Relaxed structures from a DFT study of these cases:
- MoCl5 adsorbed on a full inhibitor layer of (dimethylamino)trimethylsilane (bound by SiMe3(NMe2) + H* → SiC3H9* + C2H7N; 3.0 per nm²) on hydroxylated monoclinic ZrO2(-111), with 4.5 bridging OH per nm²
- the reaction O-[C3H9Si]* + MoCl5 → O-MoCl4* + [C3H9Si]Cl at a full inhibitor layer of (dimethylamino)trimethylsilane (bound by SiMe3(NMe2) + H* → SiC3H9* + C2H7N; 3.0 per nm²) on hydroxylated monoclinic ZrO2(-111), with 4.5 bridging OH per nm²
- the reaction MoCl5 → MoCl4* + Cl* at a full inhibitor layer of (dimethylamino)trimethylsilane (bound by SiMe3(NMe2) + H* → SiC3H9* + C2H7N; 3.0 per nm²) on hydroxylated monoclinic ZrO2(-111), with 4.5 bridging OH per nm²
- the reaction O-H* + MoCl5 → O-MoCl4* + HCl at a full inhibitor layer of (dimethylamino)trimethylsilane (bound by SiMe3(NMe2) + H* → SiC3H9* + C2H7N; 3.0 per nm²) on hydroxylated monoclinic ZrO2(-111), with 4.5 bridging OH per nm²
- MoCl5 adsorbed on a full inhibitor layer of (dimethylamino)trimethylsilane (bound by SiMe3(NMe2) + H* → SiC3H9* + C2H7N; 3.0 per nm²), less one molecule per cell, on hydroxylated monoclinic ZrO2(-111), with 4.5 bridging OH per nm²
- the reaction O-H* + MoCl5 → O-MoCl4* + HCl at a full inhibitor layer of (dimethylamino)trimethylsilane (bound by SiMe3(NMe2) + H* → SiC3H9* + C2H7N; 3.0 per nm²), less one molecule per cell, on hydroxylated monoclinic ZrO2(-111), with 4.5 bridging OH per nm²
- the reaction MoCl5 → MoCl4* + Cl* at a full inhibitor layer of (dimethylamino)trimethylsilane (bound by SiMe3(NMe2) + H* → SiC3H9* + C2H7N; 3.0 per nm²), less one molecule per cell, on hydroxylated monoclinic ZrO2(-111), with 4.5 bridging OH per nm²
- the reaction O-[C3H9Si]* + MoCl5 → O-MoCl4* + [C3H9Si]Cl at a full inhibitor layer of (dimethylamino)trimethylsilane (bound by SiMe3(NMe2) + H* → SiC3H9* + C2H7N; 3.0 per nm²), less one molecule per cell, on hydroxylated monoclinic ZrO2(-111), with 4.5 bridging OH per nm²

They can include metastable forms and reference structures, such as a clean host or a free molecule. Learned potentials proposed many of the starting structures, and made any amorphous part.

A slab (C12Cl5H44MoO78Si4Zr36, net moment 1 μB), relaxed in r2SCAN+rVV10 with the first 45 atoms held:
180
Lattice="11.9703 0 0 -4.9808 11.1149 0 0 0 30" pbc="T T F"
H 0.136 2.003 6.001
H 6.455 5.707 6.001
H 0.808 9.414 6
H 7.439 2.711 6.131
H 1.79 6.416 6.131
H -3.862 10.115 6.135
O -0.314 2.757 6.399
O 6.005 6.461 6.4
O 0.357 10.167 6.4
O 7.946 3.331 6.665
O 2.297 7.037 6.664
O -3.355 10.739 6.665
O 10.665 0.424 7.316
O 5.014 4.129 7.315
O -0.636 7.834 7.316
O 4.149 0.677 7.63
O 8.146 0.699 7.563
Zr 9.684 2.355 7.648
O -1.501 4.382 7.631
O 2.496 4.404 7.561
Zr 4.033 6.059 7.648
O -3.155 8.109 7.562
O 4.819 8.087 7.63
Zr -1.617 9.764 7.648
Zr 3.741 2.632 8.046
Zr -1.91 6.337 8.046
Zr 4.411 10.042 8.046
Zr 6.226 0.108 8.101
Zr 0.575 3.813 8.1
Zr 6.894 7.518 8.101
O 1.751 2.014 8.175
O 8.07 5.719 8.178
O 2.42 9.424 8.178
Zr 0.501 0.4 8.405
Zr 6.821 4.106 8.405
Zr 1.17 7.811 8.405
O 5.89 2.14 8.743
O 0.24 5.845 8.743
O 6.559 9.55 8.743
O -0.659 2.231 9.026
O 5.661 5.936 9.027
O 0.01 9.641 9.027
O 8.57 3.07 9.241
O 2.919 6.775 9.241
O -2.731 10.48 9.241
O 3.795 3.031 9.981
O -1.851 6.718 9.984
O 4.469 10.429 9.998
O 6.68 0.175 10.311
O 1.026 3.887 10.297
O 7.354 7.604 10.316
O 0.252 0.31 10.543
O 6.561 4.022 10.535
O 0.915 7.732 10.542
Zr 5.56 2.037 10.855
Zr -0.092 5.727 10.856
Zr 6.204 9.446 10.858
O 4.248 0.469 11.031
O -1.408 4.164 11.04
O 4.91 7.882 11.029
Zr -0.263 2.327 11.131
Zr 6.055 6.034 11.138
Zr 0.405 9.737 11.15
Zr 8.613 3.531 11.278
Zr 2.96 7.252 11.276
Zr -2.666 10.971 11.251
O 9.759 1.724 11.432
O 4.108 5.452 11.435
O -1.562 9.143 11.422
Zr 8.425 0.17 11.61
Zr 2.776 3.884 11.584
Zr -2.862 7.544 11.576
O 1.806 1.877 11.873
O 8.111 5.548 11.89
O 2.473 9.281 11.902
O 7.3 1.981 12.057
O 1.652 5.695 12.055
O -3.995 9.398 12.113
O 4.533 2.945 12.434
O -1.121 6.605 12.446
O 5.233 10.334 12.484
O -0.172 2.843 13.131
O 6.157 6.605 13.135
O 0.472 10.232 13.159
O -2.334 11.083 13.439
O 8.947 3.606 13.483
O 3.301 7.358 13.473
O 8.126 0.076 13.729
O 2.466 3.783 13.708
O -3.205 7.43 13.683
Zr 1.564 1.793 14.032
Zr 2.203 9.181 14.046
Zr 7.854 5.46 14.06
O 0.89 7.618 14.234
Zr -3.569 9.462 14.214
O 0.286 0.191 14.306
O 6.558 3.891 14.266
Zr 7.708 2.066 14.447
Zr 4.563 3.322 14.389
Zr 2.081 5.798 14.423
Zr -1.089 6.989 14.412
Zr 5.26 10.735 14.451
O 5.72 1.476 14.551
O 0.105 5.178 14.636
Zr -1.228 3.573 14.654
Zr 5.094 7.3 14.662
Zr -0.583 11.026 14.683
O 4.189 5.354 14.843
O 6.502 8.927 14.751
O -1.548 9.002 14.758
O 9.826 1.619 14.955
O 3.323 1.761 15.119
O -2.354 5.399 15.142
O 4.001 9.157 15.114
O 0.419 2.608 15.697
O 6.731 6.279 15.69
O 1.055 10.035 15.721
H 0.157 1.878 16.28
O 7.591 2.336 16.421
O 2.162 6.259 16.357
H 1.547 10.453 16.437
H -0.268 8.032 16.714
Cl -2.649 10.361 16.771
H -1.067 6.4 16.874
H 5.832 3.738 17.235
H 4.377 4.787 17.191
H 4.259 7.579 17.221
H 3.577 10.658 17.205
H 10.481 2.694 17.323
Si 6.375 6.167 17.316
C -0.395 7.136 17.335
H 5.725 8.59 17.357
Cl 11.369 0.091 17.581
C 5.361 4.638 17.644
C 5.27 7.641 17.646
Si 1.278 6.375 17.739
H 0.629 3.988 17.753
H 8.74 5.734 17.823
Si 8.166 1.965 17.915
C 8.188 0.093 18.075
C 9.776 2.882 18.133
H 9.558 3.952 18.168
H 8.293 7.39 18.217
H -0.919 7.472 18.235
C 7.957 6.35 18.266
H 2.177 10.887 18.282
C 1.062 4.682 18.476
H 2.394 8.456 18.574
H 5.207 4.467 18.711
H 5.099 7.693 18.726
H 2.024 4.266 18.788
Mo 1.379 0.029 18.874
H 3.804 10.881 18.929
C 2.111 7.484 18.984
Cl 3.377 1.189 19.058
H 10.296 2.624 19.057
H 6.055 2.179 19.252
C 7.095 2.496 19.35
H 7.856 6.083 19.32
H 0.414 4.702 19.356
H 3.008 7.016 19.395
H 7.114 3.571 19.53
O -3.557 9.725 19.72
H 1.428 7.663 19.818
H -0.443 9.54 20.138
H 7.503 2.012 20.244
Cl 0.418 1.498 20.359
H 2.467 10.43 20.923
H -0.373 8.115 21.195
C -0.592 9.184 21.162
H -1.645 9.314 21.414
H 5.126 1.317 21.56
H 2.607 8.939 21.86
C 2.287 9.982 21.904
Si 0.487 10.125 22.353
C 4.947 0.786 22.498
H 2.915 10.498 22.633
H 3.884 0.869 22.73
H 5.507 1.291 23.288
Cl 0.237 9.235 24.215

A slab (C9Cl4H35MoO78Si3Zr36, net moment 1 μB), relaxed in r2SCAN+rVV10 with the first 45 atoms held:
166
Lattice="11.9703 0 0 -4.9808 11.1149 0 0 0 30" pbc="T T F"
H 0.136 2.003 6.001
H 6.455 5.707 6.001
H 0.808 9.414 6
H 7.439 2.711 6.131
H 1.79 6.416 6.131
H -3.862 10.115 6.135
O -0.314 2.757 6.399
O 6.005 6.461 6.4
O 0.357 10.167 6.4
O 7.946 3.331 6.665
O 2.297 7.037 6.664
O -3.355 10.739 6.665
O 10.665 0.424 7.316
O 5.014 4.129 7.315
O -0.636 7.834 7.316
O 4.149 0.677 7.63
O 8.146 0.699 7.563
Zr 9.684 2.355 7.648
O -1.501 4.382 7.631
O 2.496 4.404 7.561
Zr 4.033 6.059 7.648
O -3.155 8.109 7.562
O 4.819 8.087 7.63
Zr -1.617 9.764 7.648
Zr 3.741 2.632 8.046
Zr -1.91 6.337 8.046
Zr 4.411 10.042 8.046
Zr 6.226 0.108 8.101
Zr 0.575 3.813 8.1
Zr 6.894 7.518 8.101
O 1.751 2.014 8.175
O 8.07 5.719 8.178
O 2.42 9.424 8.178
Zr 0.501 0.4 8.405
Zr 6.821 4.106 8.405
Zr 1.17 7.811 8.405
O 5.89 2.14 8.743
O 0.24 5.845 8.743
O 6.559 9.55 8.743
O -0.659 2.231 9.026
O 5.661 5.936 9.027
O 0.01 9.641 9.027
O 8.57 3.07 9.241
O 2.919 6.775 9.241
O -2.731 10.48 9.241
O 3.798 3.035 9.98
O -1.851 6.722 9.983
O 4.469 10.43 9.998
O 6.681 0.176 10.311
O 1.027 3.888 10.298
O 7.354 7.606 10.316
O 0.251 0.31 10.543
O 6.561 4.022 10.537
O 0.915 7.734 10.543
Zr 5.56 2.037 10.854
Zr -0.092 5.728 10.855
Zr 6.204 9.446 10.856
O 4.246 0.468 11.021
O -1.408 4.164 11.035
O 4.909 7.882 11.025
Zr -0.266 2.329 11.132
Zr 6.054 6.035 11.14
Zr 0.403 9.739 11.152
Zr 8.613 3.533 11.277
Zr 2.96 7.254 11.276
Zr -2.665 10.972 11.25
O 9.758 1.725 11.433
O 4.11 5.451 11.442
O -1.561 9.143 11.427
Zr 8.424 0.171 11.61
Zr 2.776 3.884 11.582
Zr -2.863 7.543 11.574
O 1.803 1.878 11.87
O 8.111 5.55 11.888
O 2.472 9.284 11.902
O 7.3 1.981 12.059
O 1.652 5.697 12.054
O -3.995 9.4 12.115
O 4.524 2.924 12.436
O -1.126 6.596 12.442
O 5.236 10.335 12.483
O -0.174 2.847 13.135
O 6.158 6.618 13.135
O 0.48 10.261 13.159
O -2.33 11.086 13.437
O 8.959 3.609 13.48
O 3.306 7.363 13.47
O 8.128 0.083 13.73
O 2.467 3.789 13.705
O -3.204 7.431 13.683
Zr 1.569 1.796 14.026
Zr 2.204 9.186 14.046
Zr 7.855 5.462 14.058
O 6.55 3.899 14.201
O 0.885 7.624 14.198
Zr -3.565 9.466 14.211
O 0.293 0.192 14.321
Zr 7.716 2.081 14.438
Zr 4.565 3.332 14.387
Zr 2.08 5.807 14.414
Zr -1.089 6.991 14.406
Zr 5.265 10.735 14.445
O 5.739 1.491 14.618
O 0.112 5.182 14.648
Zr -1.225 3.573 14.666
Zr 5.094 7.305 14.663
O -1.546 9.003 14.748
Zr -0.578 11.035 14.69
O 4.184 5.356 14.85
O 6.507 8.93 14.762
O 9.837 1.612 14.958
O 3.328 1.768 15.105
O -2.349 5.4 15.136
O 4.004 9.162 15.109
O 0.442 2.61 15.698
O 6.727 6.267 15.689
O 1.053 10.019 15.721
H 0.191 1.872 16.275
O 2.166 6.339 16.337
O 7.671 2.523 16.388
H 1.537 10.413 16.456
H -0.357 8.027 16.676
H -1.073 6.355 16.845
Cl -2.576 10.394 16.764
H 5.792 3.749 17.241
H 4.342 4.804 17.207
H 4.226 7.591 17.182
H 3.606 10.817 17.163
H 10.625 2.67 17.274
Si 6.347 6.174 17.308
C -0.436 7.126 17.298
H 5.688 8.602 17.36
C 5.232 7.645 17.619
Cl 11.475 0.07 17.703
C 5.329 4.651 17.651
Si 1.278 6.468 17.713
H 0.774 4.053 17.802
Si 8.262 2.129 17.87
C 8.216 0.258 18.029
C 9.919 2.971 18.045
H 9.774 4.054 17.982
H 8.667 5.675 17.981
H 8.308 7.395 18.098
H -0.972 7.443 18.197
H 2.185 11.099 18.202
C 7.907 6.394 18.285
H 2.327 8.623 18.411
C 1.153 4.794 18.51
H 5.186 4.484 18.72
H 5.045 7.67 18.697
Cl 3.471 1.469 18.824
H 2.132 4.447 18.849
Mo 1.559 0.173 18.875
C 2.032 7.693 18.903
H 3.789 11.015 18.899
H 10.409 2.762 18.997
H 6.222 2.375 19.31
C 7.259 2.712 19.331
H 0.489 4.799 19.378
H 7.748 6.295 19.361
H 2.91 7.287 19.406
H 7.271 3.795 19.458
H 1.301 7.945 19.676
O -3.204 9.935 19.798
H 7.726 2.277 20.221
Cl 0.591 1.652 20.348

A slab (C9Cl5H36MoO78Si3Zr36, net moment 1 μB), relaxed in r2SCAN+rVV10 with the first 45 atoms held:
168
Lattice="11.9703 0 0 -4.9808 11.1149 0 0 0 27.5" pbc="T T F"
H 0.136 2.003 6.001
H 6.455 5.707 6.001
H 0.808 9.414 6
H 7.439 2.711 6.131
H 1.79 6.416 6.131
H -3.862 10.115 6.135
O -0.314 2.757 6.399
O 6.005 6.461 6.4
O 0.357 10.167 6.4
O 7.946 3.331 6.665
O 2.297 7.037 6.664
O -3.355 10.739 6.665
O 10.665 0.424 7.316
O 5.014 4.129 7.315
O -0.636 7.834 7.316
O 4.149 0.677 7.63
O 8.146 0.699 7.563
Zr 9.684 2.355 7.648
O -1.501 4.382 7.631
O 2.496 4.404 7.561
Zr 4.033 6.059 7.648
O -3.155 8.109 7.562
O 4.819 8.087 7.63
Zr -1.617 9.764 7.647
Zr 3.741 2.632 8.046
Zr -1.91 6.337 8.046
Zr 4.411 10.042 8.046
Zr 6.226 0.108 8.101
Zr 0.575 3.813 8.1
Zr 6.894 7.518 8.101
O 1.751 2.014 8.175
O 8.07 5.719 8.178
O 2.42 9.424 8.178
Zr 0.501 0.4 8.405
Zr 6.821 4.106 8.405
Zr 1.17 7.811 8.405
O 5.89 2.14 8.743
O 0.24 5.845 8.743
O 6.559 9.55 8.743
O -0.659 2.231 9.026
O 5.661 5.936 9.027
O 0.01 9.641 9.027
O 8.57 3.07 9.241
O 2.919 6.775 9.241
O -2.731 10.48 9.241
O 3.792 3.018 9.986
O -1.856 6.715 9.989
O 4.473 10.426 9.988
O 6.675 0.177 10.312
O 1.026 3.888 10.301
O 7.352 7.599 10.313
O 0.252 0.31 10.545
O 6.568 4.024 10.535
O 0.91 7.73 10.542
Zr 5.554 2.038 10.854
Zr -0.095 5.735 10.862
Zr 6.214 9.44 10.858
O -1.408 4.169 11.045
O 4.914 7.877 11.043
O 4.248 0.473 11.065
Zr -0.261 2.326 11.128
Zr 6.052 6.036 11.132
Zr 0.402 9.738 11.165
Zr 8.618 3.536 11.273
Zr 2.957 7.246 11.273
Zr -2.672 10.958 11.263
O 9.76 1.725 11.428
O 4.101 5.453 11.411
O -1.568 9.142 11.41
Zr 8.43 0.159 11.582
Zr 2.775 3.893 11.59
Zr -2.863 7.553 11.583
O 1.815 1.872 11.877
O 8.109 5.557 11.894
O 2.472 9.271 11.891
O 7.302 1.981 12.065
O 1.643 5.697 12.063
O -3.999 9.387 12.111
O 4.576 3.008 12.43
O -1.108 6.639 12.463
O 5.21 10.311 12.458
O -0.167 2.86 13.124
O 6.139 6.546 13.153
O 0.43 10.151 13.18
O 8.928 3.62 13.465
O 3.28 7.311 13.477
O -2.338 11.045 13.464
O 8.123 0.044 13.688
O 2.479 3.79 13.704
O -3.189 7.459 13.699
Zr 1.541 1.772 14.014
Zr 2.191 9.166 14.034
Zr 7.85 5.449 14.052
O 0.231 0.19 14.169
O 0.881 7.631 14.341
Zr -3.585 9.469 14.271
Zr 7.709 2.007 14.383
Zr 4.569 3.308 14.392
Zr 2.074 5.786 14.449
Zr -1.103 7.013 14.438
Zr 5.238 10.721 14.419
O 5.696 1.467 14.462
O 6.609 3.852 14.475
Zr -1.229 3.584 14.638
O 0.088 5.21 14.619
Zr 5.082 7.274 14.68
O 6.468 8.928 14.736
Zr -0.595 11.023 14.745
O 9.828 1.65 14.857
O 4.2 5.331 14.908
O -1.601 9.039 14.97
O 3.305 1.758 15.082
O -2.358 5.406 15.122
O 3.995 9.111 15.086
O 0.432 2.627 15.644
O 6.785 6.32 15.69
O 1.208 10.146 15.705
H 1.718 10.896 16.077
O 7.612 1.52 16.364
O 2.171 6.225 16.4
H 0.904 2.709 16.486
H -0.801 6.007 16.839
H -0.645 7.817 16.794
H 10.757 0.333 16.905
Cl -3.636 10.468 16.854
H 9.195 3.887 17.055
H 4.394 10.295 17.057
O -0.795 11.075 17.12
H 4.247 7.159 17.223
H -1.286 2.932 17.342
H 6.535 3.616 17.289
H 4.903 4.312 17.323
Si 6.549 6.125 17.323
H -0.159 10.357 17.298
C -0.433 6.897 17.358
C 9.865 0.062 17.483
H 5.515 8.391 17.516
Si 8.668 1.499 17.623
H 2.294 9.027 17.568
C 9.655 3.107 17.674
C 5.921 4.415 17.711
C 5.207 7.362 17.719
Cl 2.656 2.478 17.831
Si 1.387 6.717 17.753
H 8.917 5.893 17.993
H 8.408 7.582 18.005
C 8.094 6.562 18.243
H -1.031 6.983 18.265
C 2.019 8.361 18.387
H 5.265 10.87 18.461
Mo 2.95 0.3 18.599
H 9.724 3.528 18.681
H 5.861 4.254 18.792
H 4.972 7.308 18.786
H 0.998 4.535 18.892
H 2.882 8.254 19.045
H 1.227 8.845 18.969
C 1.543 5.454 19.116
H 7.161 0.35 19.207
C 7.719 1.291 19.21
H 2.585 5.18 19.301
H 7.934 6.51 19.323
H 7.003 2.099 19.366
Cl -1.596 9.287 19.397
Cl 1.028 0.413 19.824
H 1.135 5.863 20.045
H 8.397 1.267 20.068
Cl 4.357 1.13 20.168

A slab (C9Cl5H36MoO78Si3Zr36, net moment 1 μB), relaxed in r2SCAN+rVV10 with the first 45 atoms held:
168
Lattice="11.9703 0 0 -4.9808 11.1149 0 0 0 27.5" pbc="T T F"
H 0.136 2.003 6.001
H 6.455 5.707 6.001
H 0.808 9.414 6
H 7.439 2.711 6.131
H 1.79 6.416 6.131
H -3.862 10.115 6.135
O -0.314 2.757 6.399
O 6.005 6.461 6.4
O 0.357 10.167 6.4
O 7.946 3.331 6.665
O 2.297 7.037 6.664
O -3.355 10.739 6.665
O 10.665 0.424 7.316
O 5.014 4.129 7.315
O -0.636 7.834 7.316
O 4.149 0.677 7.63
O 8.146 0.699 7.563
Zr 9.684 2.355 7.648
O -1.501 4.382 7.631
O 2.496 4.404 7.561
Zr 4.033 6.059 7.648
O -3.155 8.109 7.562
O 4.819 8.087 7.63
Zr -1.617 9.764 7.647
Zr 3.741 2.632 8.046
Zr -1.91 6.337 8.046
Zr 4.411 10.042 8.046
Zr 6.226 0.108 8.101
Zr 0.575 3.813 8.1
Zr 6.894 7.518 8.101
O 1.751 2.014 8.175
O 8.07 5.719 8.178
O 2.42 9.424 8.178
Zr 0.501 0.4 8.405
Zr 6.821 4.106 8.405
Zr 1.17 7.811 8.405
O 5.89 2.14 8.743
O 0.24 5.845 8.743
O 6.559 9.55 8.743
O -0.659 2.231 9.026
O 5.661 5.936 9.027
O 0.01 9.641 9.027
O 8.57 3.07 9.241
O 2.919 6.775 9.241
O -2.731 10.48 9.241
O 3.791 3.015 9.984
O -1.864 6.706 9.991
O 4.473 10.416 9.991
O 6.673 0.177 10.312
O 1.021 3.884 10.298
O 7.353 7.597 10.315
O 0.252 0.309 10.545
O 6.568 4.023 10.535
O 0.908 7.728 10.538
Zr 5.55 2.038 10.857
Zr -0.095 5.733 10.855
Zr 6.22 9.438 10.859
O 4.248 0.471 11.075
Zr -0.262 2.326 11.133
O -1.403 4.169 11.07
Zr 6.056 6.031 11.137
O 4.92 7.879 11.062
Zr 0.399 9.733 11.157
Zr 8.617 3.533 11.276
Zr 2.958 7.245 11.275
Zr -2.675 10.953 11.266
O 9.754 1.725 11.416
O 4.104 5.454 11.408
O -1.579 9.14 11.396
Zr 8.429 0.159 11.577
Zr 2.777 3.893 11.584
Zr -2.872 7.554 11.589
O 1.806 1.869 11.88
O 8.115 5.546 11.906
O 2.475 9.269 11.882
O 1.642 5.695 12.048
O 7.304 1.981 12.061
O -4.006 9.39 12.128
O 4.566 3.009 12.424
O -1.101 6.667 12.451
O 5.248 10.346 12.464
O -0.197 2.794 13.152
O 6.155 6.538 13.154
O 0.411 10.103 13.171
O 8.934 3.606 13.49
O 3.262 7.307 13.479
O -2.364 11.045 13.472
O 8.121 0.034 13.67
O 2.464 3.778 13.688
O -3.193 7.437 13.709
Zr 1.548 1.78 14.021
Zr 2.181 9.154 14.033
Zr 7.85 5.432 14.078
Zr -3.57 9.45 14.306
O 0.253 0.188 14.399
O 5.671 1.45 14.405
Zr 7.695 1.982 14.385
Zr 4.555 3.3 14.394
Zr -1.104 6.992 14.415
O 0.887 7.603 14.417
Zr 5.227 10.702 14.422
O 6.603 3.828 14.451
O 0.05 5.189 14.534
Zr 2.052 5.759 14.456
Zr -1.241 3.563 14.668
Zr 5.078 7.265 14.66
O 6.466 8.896 14.733
Zr -0.581 11.003 14.743
O 4.189 5.336 14.849
O 9.807 1.617 14.91
O -1.593 9.028 14.944
O 3.289 1.767 15.104
O 3.996 9.11 15.077
O -2.36 5.406 15.166
O 1.213 10.14 15.646
O 0.475 2.698 15.66
O 6.726 6.23 15.725
H 1.69 10.855 16.112
O 7.512 1.47 16.345
O 2.093 5.945 16.425
H -4.142 11.016 16.391
O -3.543 10.261 16.516
H 0.715 2.466 16.568
H 5.987 3.338 16.968
H 4.402 4.209 16.99
H 5.426 11.076 17.07
H 9.175 3.695 17.216
H -0.882 5.69 17.24
H 4.114 7.087 17.167
Si 6.281 5.815 17.279
H 3.983 10.055 17.337
H 10.546 2.561 17.375
C 5.412 4.158 17.411
H 5.521 8.174 17.409
Cl 4.162 0.168 17.459
H 1.039 8.565 17.583
Si 8.431 1.366 17.7
C 5.085 7.204 17.67
C 4.52 10.94 17.681
C 9.574 2.848 17.784
Cl -1.977 8.228 17.813
H 8.676 5.651 17.88
Si 1.503 6.147 17.945
H -0.109 4.316 18.02
C -0.205 5.403 18.047
Cl 1.167 1.319 18.446
C 7.745 5.8 18.426
C 1.499 7.965 18.373
Mo -2.84 10.259 18.383
H 5.282 3.9 18.466
H 2.514 8.34 18.524
H 4.843 7.261 18.733
H 4.895 10.731 18.686
H 9.755 3.217 18.795
H 2.55 4.121 18.919
H -0.696 5.66 18.989
H 7.836 6.743 18.965
H 6.702 0.361 19.151
C 7.321 1.262 19.192
H 7.651 4.996 19.16
C 2.513 5.181 19.187
H 6.645 2.116 19.259
H 3.538 5.536 19.295
H 0.938 8.145 19.295
Cl 7.299 9.356 19.4
H 7.91 1.223 20.112
H 2.037 5.25 20.17
Cl -1.797 10.557 20.379

A slab (C9Cl5H36MoO78Si3Zr36, net moment 1 μB), relaxed in r2SCAN+rVV10 with the first 45 atoms held:
168
Lattice="11.9703 0 0 -4.9808 11.1149 0 0 0 27.5" pbc="T T F"
H 0.136 2.003 6.001
H 6.455 5.707 6.001
H 0.808 9.414 6
H 7.439 2.711 6.131
H 1.79 6.416 6.131
H -3.862 10.115 6.135
O -0.314 2.757 6.399
O 6.005 6.461 6.4
O 0.357 10.167 6.4
O 7.946 3.331 6.665
O 2.297 7.037 6.664
O -3.355 10.739 6.665
O 10.665 0.424 7.316
O 5.014 4.129 7.315
O -0.636 7.834 7.316
O 4.149 0.677 7.63
O 8.146 0.699 7.563
Zr 9.684 2.355 7.648
O -1.501 4.382 7.631
O 2.496 4.404 7.561
Zr 4.033 6.059 7.648
O -3.155 8.109 7.562
O 4.819 8.087 7.63
Zr -1.617 9.764 7.647
Zr 3.741 2.632 8.046
Zr -1.91 6.337 8.046
Zr 4.411 10.042 8.046
Zr 6.226 0.108 8.101
Zr 0.575 3.813 8.1
Zr 6.894 7.518 8.101
O 1.751 2.014 8.175
O 8.07 5.719 8.178
O 2.42 9.424 8.178
Zr 0.501 0.4 8.405
Zr 6.821 4.106 8.405
Zr 1.17 7.811 8.405
O 5.89 2.14 8.743
O 0.24 5.845 8.743
O 6.559 9.55 8.743
O -0.659 2.231 9.026
O 5.661 5.936 9.027
O 0.01 9.641 9.027
O 8.57 3.07 9.241
O 2.919 6.775 9.241
O -2.731 10.48 9.241
O 3.792 3.018 9.987
O -1.856 6.714 9.99
O 4.473 10.426 9.989
O 6.675 0.178 10.314
O 1.025 3.889 10.302
O 7.352 7.599 10.314
O 0.251 0.309 10.547
O 6.568 4.024 10.536
O 0.91 7.73 10.544
Zr 5.553 2.038 10.855
Zr -0.095 5.735 10.862
Zr 6.215 9.44 10.858
O -1.408 4.169 11.047
O 4.914 7.877 11.044
O 4.249 0.473 11.067
Zr -0.26 2.327 11.129
Zr 6.052 6.036 11.132
Zr 0.402 9.738 11.167
Zr 8.618 3.535 11.273
Zr 2.956 7.246 11.274
Zr -2.672 10.957 11.263
O 9.759 1.725 11.429
O 4.1 5.454 11.412
O -1.568 9.142 11.411
Zr 8.43 0.158 11.582
Zr 2.775 3.893 11.592
Zr -2.863 7.553 11.585
O 1.814 1.872 11.878
O 8.11 5.557 11.897
O 2.472 9.271 11.892
O 7.302 1.981 12.066
O 1.643 5.697 12.063
O -3.999 9.387 12.112
O 4.576 3.009 12.432
O -1.108 6.639 12.465
O 5.21 10.311 12.459
O -0.168 2.859 13.127
O 6.139 6.545 13.154
O 0.431 10.148 13.183
O 8.928 3.619 13.469
O 3.279 7.312 13.478
O -2.338 11.046 13.467
O 8.124 0.044 13.689
O 2.478 3.791 13.706
O -3.19 7.459 13.701
Zr 1.54 1.772 14.015
Zr 2.19 9.167 14.036
Zr 7.85 5.449 14.055
O 0.231 0.191 14.172
O 0.882 7.63 14.348
Zr -3.584 9.47 14.272
Zr 7.71 2.007 14.385
Zr 4.568 3.308 14.395
Zr -1.104 7.013 14.441
Zr 5.237 10.72 14.419
O 5.695 1.467 14.461
O 6.61 3.852 14.48
Zr 2.074 5.787 14.454
Zr -1.229 3.582 14.641
O 0.088 5.21 14.624
Zr 5.082 7.275 14.679
O 6.468 8.928 14.735
Zr -0.595 11.025 14.748
O 9.827 1.65 14.863
O 4.2 5.332 14.908
O -1.601 9.039 14.971
O 3.305 1.757 15.083
O -2.359 5.407 15.125
O 3.996 9.111 15.089
O 0.432 2.628 15.647
O 6.779 6.321 15.693
O 1.211 10.153 15.709
H 1.723 10.906 16.072
O 7.609 1.51 16.365
O 2.179 6.228 16.405
H 0.911 2.714 16.485
H -0.788 6.007 16.839
H -0.639 7.818 16.802
H 10.758 0.32 16.927
Cl -3.639 10.46 16.855
H 9.222 3.867 17.018
H 4.391 10.287 17.074
O -0.796 11.083 17.12
H 4.267 7.201 17.239
H 6.509 3.611 17.272
H 4.884 4.324 17.336
Si 6.551 6.119 17.326
H -0.133 10.392 17.305
H -1.274 2.917 17.39
C -0.426 6.896 17.363
C 9.86 0.056 17.499
Si 8.664 1.495 17.625
H 5.56 8.397 17.567
H 2.285 9.038 17.57
C 9.655 3.103 17.675
C 5.909 4.413 17.71
C 5.229 7.37 17.746
Cl 2.66 2.477 17.835
Si 1.395 6.721 17.758
H 8.928 5.872 17.952
H 8.42 7.56 18.013
C 8.11 6.535 18.234
H -1.027 6.975 18.268
C 2.022 8.368 18.391
H 5.25 10.87 18.483
Mo 2.944 0.294 18.599
H 9.68 3.55 18.672
H 5.864 4.243 18.789
H 4.988 7.294 18.81
H 1.012 4.541 18.906
H 2.891 8.267 19.042
H 1.23 8.845 18.979
C 1.556 5.463 19.125
H 7.175 0.344 19.226
C 7.711 1.297 19.211
H 6.975 2.092 19.344
H 2.598 5.192 19.311
H 7.969 6.457 19.315
Cl -1.616 9.281 19.396
Cl 1.023 0.435 19.821
H 8.383 1.309 20.074
H 1.147 5.876 20.052
Cl 4.362 1.115 20.164
